Relaxed structures: Fm-3m LiF(100) on P63/mmc LiO(10-10)

6 cells of LiF(100) on 2 of LiO(10-10), with [03-1] along [1-210]; the film is strained by +4.0% and −4.4% in the plane and +0.4% along its normal. The learned potential PET-MAD placed the film on the substrate, for up to three pairs of terminations. DFT then relaxed up to 6 Å on each side of the interface, with the rest of the substrate held and the rest of the film rigid, and the same atoms of each slab alone.

The interface (54 F, 102 Li and 48 O atoms), relaxed in r2SCAN+rVV10:
204
Lattice="-6.2009 0 0 -3.1005 -7.5624 0 0 0 48" pbc="T T F"
Li -4.641 -1.896 6.775
Li -1.54 -1.896 6.775
O -6.191 -2.667 7.496
O -3.091 -2.667 7.496
O -6.191 -1.122 7.49
O -3.09 -1.122 7.49
Li -7.753 -7.525 8.462
Li -4.652 -7.525 8.462
Li -7.757 -3.823 8.468
Li -4.657 -3.823 8.468
O -6.2 -6.437 9.212
O -3.1 -6.437 9.212
O -6.201 -4.912 9.21
O -3.101 -4.912 9.21
Li -6.198 -1.893 9.28
Li -3.098 -1.893 9.28
Li -7.75 -5.673 10.109
Li -4.65 -5.673 10.109
O -4.648 -2.655 10.153
O -1.548 -2.655 10.153
O -4.649 -1.129 10.15
O -1.548 -1.129 10.15
Li -6.2 -7.536 11.034
Li -3.1 -7.536 11.034
Li -6.204 -3.806 11.039
Li -3.103 -3.806 11.039
O -7.751 -6.441 11.923
O -4.651 -6.441 11.923
O -7.751 -4.902 11.923
O -4.651 -4.902 11.923
Li -4.651 -1.891 11.923
Li -1.55 -1.891 11.923
Li -6.201 -5.672 12.818
Li -3.1 -5.672 12.818
O -6.201 -2.66 12.818
O -3.1 -2.66 12.818
O -6.201 -1.121 12.818
O -3.101 -1.121 12.818
Li -4.651 -3.781 13.713
Li -1.55 -3.781 13.713
Li -4.651 0 13.713
Li -1.55 0 13.713
O -6.201 -6.441 14.608
O -3.1 -6.441 14.608
O -6.201 -4.902 14.608
O -3.1 -4.902 14.608
Li -6.201 -1.891 14.608
Li -3.1 -1.891 14.608
Li -7.751 -5.672 15.503
Li -4.651 -5.672 15.503
O -4.651 -2.66 15.503
O -1.55 -2.66 15.503
O -4.651 -1.121 15.503
O -1.55 -1.121 15.503
Li -6.201 -3.781 16.398
Li -3.101 -3.781 16.398
Li -3.1 0 16.398
Li 0 0 16.398
O -7.751 -6.441 17.293
O -4.651 -6.441 17.293
O -7.751 -4.902 17.293
O -4.651 -4.902 17.293
Li -4.651 -1.891 17.293
Li -1.55 -1.891 17.293
Li -6.201 -5.671 18.179
Li -3.101 -5.671 18.179
O -6.202 -2.654 18.201
O -3.102 -2.653 18.202
O -6.2 -1.127 18.201
O -3.1 -1.126 18.201
Li -4.654 -3.763 19.084
Li -1.555 -3.76 19.088
Li -4.65 -0.014 19.082
Li -1.548 -0.017 19.086
O -6.203 -6.433 19.964
O -3.093 -6.433 19.962
O -6.199 -4.905 19.964
O -3.107 -4.906 19.963
Li -6.2 -1.892 20.022
Li -3.103 -1.883 20.024
Li -7.751 -5.669 20.853
Li -4.65 -5.67 20.851
O -4.657 -2.648 20.934
O -1.556 -2.647 20.93
O -4.646 -1.127 20.934
O -1.546 -1.129 20.929
Li -6.221 -3.753 21.664
Li -3.113 -3.733 21.656
Li -6.194 -0.044 21.653
Li -3.082 -0.019 21.668
O -4.635 -6.461 22.591
O -7.766 -4.876 22.594
O -7.729 -6.414 22.701
O -4.667 -4.922 22.698
Li -3.099 -5.672 23.344
Li -6.2 -5.66 23.451
F -5.76 -6.939 25.192
Li -7.588 -6.482 25.25
F -3.092 -5.681 25.198
F -6.622 -4.423 25.187
Li -2.211 -3.739 25.167
F -4.068 -3.123 25.217
Li -5.909 -2.506 25.237
F -1.541 -1.9 25.176
Li -3.374 -1.299 25.238
F -5.215 -0.678 25.215
Li -0.872 -0.063 25.172
Li -4.798 -4.888 25.258
Li -5.689 -6.932 27.187
F -7.503 -6.322 27.211
Li -3.092 -5.683 27.219
F -4.88 -5.038 27.213
Li -6.698 -4.434 27.189
F -2.292 -3.791 27.195
Li -4.097 -3.144 27.212
F -5.929 -2.533 27.21
Li -1.542 -1.903 27.199
F -3.354 -1.266 27.211
Li -5.187 -0.659 27.212
F -0.789 -0.007 27.195
F -5.678 -6.938 29.204
Li -7.487 -6.315 29.208
F -3.091 -5.679 29.208
Li -4.899 -5.05 29.209
F -6.705 -4.421 29.204
Li -2.309 -3.79 29.206
F -4.117 -3.156 29.205
Li -5.934 -2.536 29.207
F -1.541 -1.898 29.204
Li -3.351 -1.266 29.207
F -5.165 -0.641 29.205
Li -0.775 -0.012 29.205
Li -5.675 -6.94 31.203
F -7.484 -6.31 31.203
Li -3.091 -5.679 31.203
F -4.9 -5.049 31.203
Li -6.708 -4.419 31.203
F -2.316 -3.789 31.203
Li -4.125 -3.159 31.203
F -5.933 -2.529 31.203
Li -1.541 -1.898 31.203
F -3.349 -1.268 31.203
Li -5.158 -0.638 31.203
F -0.766 -0.008 31.203
F -5.675 -6.94 33.195
Li -7.484 -6.31 33.195
F -3.091 -5.679 33.195
Li -4.9 -5.049 33.195
F -6.708 -4.419 33.195
Li -2.316 -3.789 33.195
F -4.125 -3.159 33.195
Li -5.933 -2.529 33.195
F -1.541 -1.898 33.195
Li -3.349 -1.268 33.195
F -5.158 -0.638 33.195
Li -0.766 -0.008 33.195
Li -5.675 -6.94 35.187
F -7.484 -6.31 35.187
Li -3.091 -5.679 35.187
F -4.9 -5.049 35.187
Li -6.708 -4.419 35.187
F -2.316 -3.789 35.187
Li -4.125 -3.159 35.187
F -5.933 -2.529 35.187
Li -1.541 -1.898 35.187
F -3.349 -1.268 35.187
Li -5.158 -0.638 35.187
F -0.766 -0.008 35.187
F -5.675 -6.94 37.179
Li -7.484 -6.31 37.179
F -3.091 -5.679 37.179
Li -4.9 -5.049 37.179
F -6.708 -4.419 37.179
Li -2.316 -3.789 37.179
F -4.125 -3.159 37.179
Li -5.933 -2.529 37.179
F -1.541 -1.898 37.179
Li -3.349 -1.268 37.179
F -5.158 -0.638 37.179
Li -0.766 -0.008 37.179
Li -5.672 -6.936 39.181
F -7.483 -6.311 39.172
Li -3.088 -5.675 39.181
F -4.899 -5.051 39.172
Li -6.706 -4.415 39.181
F -2.315 -3.791 39.172
Li -4.122 -3.155 39.181
F -5.933 -2.53 39.172
Li -1.538 -1.894 39.181
F -3.349 -1.27 39.172
Li -5.155 -0.634 39.181
F -0.765 -0.009 39.172
Li -7.482 -6.312 41.119
Li -4.899 -5.052 41.119
Li -2.315 -3.792 41.119
Li -5.932 -2.531 41.119
Li -3.348 -1.271 41.119
Li -0.765 -0.01 41.119
F -5.672 -6.94 41.201
F -3.089 -5.679 41.201
F -6.706 -4.419 41.201
F -4.122 -3.159 41.201
F -1.538 -1.898 41.201
F -5.156 -0.638 41.201

The strained slab of Fm-3m LiF(100) alone (54 F and 54 Li atoms), relaxed in r2SCAN+rVV10:
108
Lattice="-6.2009 0 0 -3.1005 -7.5624 0 0 0 30.24" pbc="T T F"
F -5.674 -6.937 7.126
F -3.09 -5.677 7.126
F -6.707 -4.416 7.126
F -4.123 -3.156 7.126
F -1.54 -1.895 7.126
F -5.157 -0.635 7.126
Li -7.483 -6.31 7.186
Li -4.899 -5.05 7.186
Li -2.316 -3.789 7.186
Li -5.933 -2.529 7.186
Li -3.349 -1.268 7.186
Li -0.766 -0.008 7.186
Li -5.675 -6.939 9.132
F -7.482 -6.307 9.145
Li -3.091 -5.679 9.132
F -4.899 -5.046 9.145
Li -6.709 -4.418 9.132
F -2.315 -3.786 9.145
Li -4.125 -3.158 9.132
F -5.932 -2.525 9.145
Li -1.541 -1.897 9.132
F -3.349 -1.265 9.145
Li -5.158 -0.637 9.132
F -0.765 -0.005 9.145
F -5.674 -6.936 11.134
Li -7.484 -6.308 11.135
F -3.091 -5.676 11.134
Li -4.901 -5.048 11.135
F -6.708 -4.415 11.134
Li -2.317 -3.787 11.135
F -4.124 -3.155 11.134
Li -5.934 -2.527 11.135
F -1.54 -1.895 11.134
Li -3.35 -1.267 11.135
F -5.158 -0.634 11.134
Li -0.767 -0.006 11.135
Li -5.675 -6.936 13.13
F -7.484 -6.306 13.13
Li -3.091 -5.676 13.13
F -4.9 -5.045 13.13
Li -6.708 -4.415 13.13
F -2.316 -3.785 13.13
Li -4.125 -3.155 13.13
F -5.933 -2.525 13.13
Li -1.541 -1.894 13.13
F -3.35 -1.264 13.13
Li -5.158 -0.634 13.13
F -0.766 -0.004 13.13
F -5.675 -6.936 15.122
Li -7.484 -6.306 15.122
F -3.091 -5.676 15.122
Li -4.9 -5.045 15.122
F -6.708 -4.415 15.122
Li -2.316 -3.785 15.122
F -4.125 -3.155 15.122
Li -5.933 -2.525 15.122
F -1.541 -1.894 15.122
Li -3.35 -1.264 15.122
F -5.158 -0.634 15.122
Li -0.766 -0.004 15.122
Li -5.675 -6.936 17.114
F -7.484 -6.306 17.114
Li -3.091 -5.676 17.114
F -4.9 -5.045 17.114
Li -6.708 -4.415 17.114
F -2.316 -3.785 17.114
Li -4.125 -3.155 17.114
F -5.933 -2.525 17.114
Li -1.541 -1.894 17.114
F -3.35 -1.264 17.114
Li -5.158 -0.634 17.114
F -0.766 -0.004 17.114
F -5.675 -6.936 19.106
Li -7.484 -6.306 19.106
F -3.091 -5.676 19.106
Li -4.9 -5.045 19.106
F -6.708 -4.415 19.106
Li -2.316 -3.785 19.106
F -4.125 -3.155 19.106
Li -5.933 -2.525 19.106
F -1.541 -1.894 19.106
Li -3.35 -1.264 19.106
F -5.158 -0.634 19.106
Li -0.766 -0.004 19.106
Li -5.672 -6.932 21.108
F -7.483 -6.307 21.099
Li -3.088 -5.671 21.108
F -4.899 -5.047 21.099
Li -6.706 -4.411 21.108
F -2.316 -3.787 21.099
Li -4.122 -3.151 21.108
F -5.933 -2.526 21.099
Li -1.538 -1.89 21.108
F -3.349 -1.266 21.099
Li -5.155 -0.63 21.108
F -0.765 -0.005 21.099
Li -7.482 -6.309 23.046
Li -4.899 -5.048 23.046
Li -2.315 -3.788 23.046
Li -5.932 -2.527 23.046
Li -3.348 -1.267 23.046
Li -0.765 -0.007 23.046
F -5.672 -6.936 23.128
F -3.089 -5.676 23.128
F -6.706 -4.415 23.128
F -4.122 -3.155 23.128
F -1.538 -1.894 23.128
F -5.156 -0.634 23.128
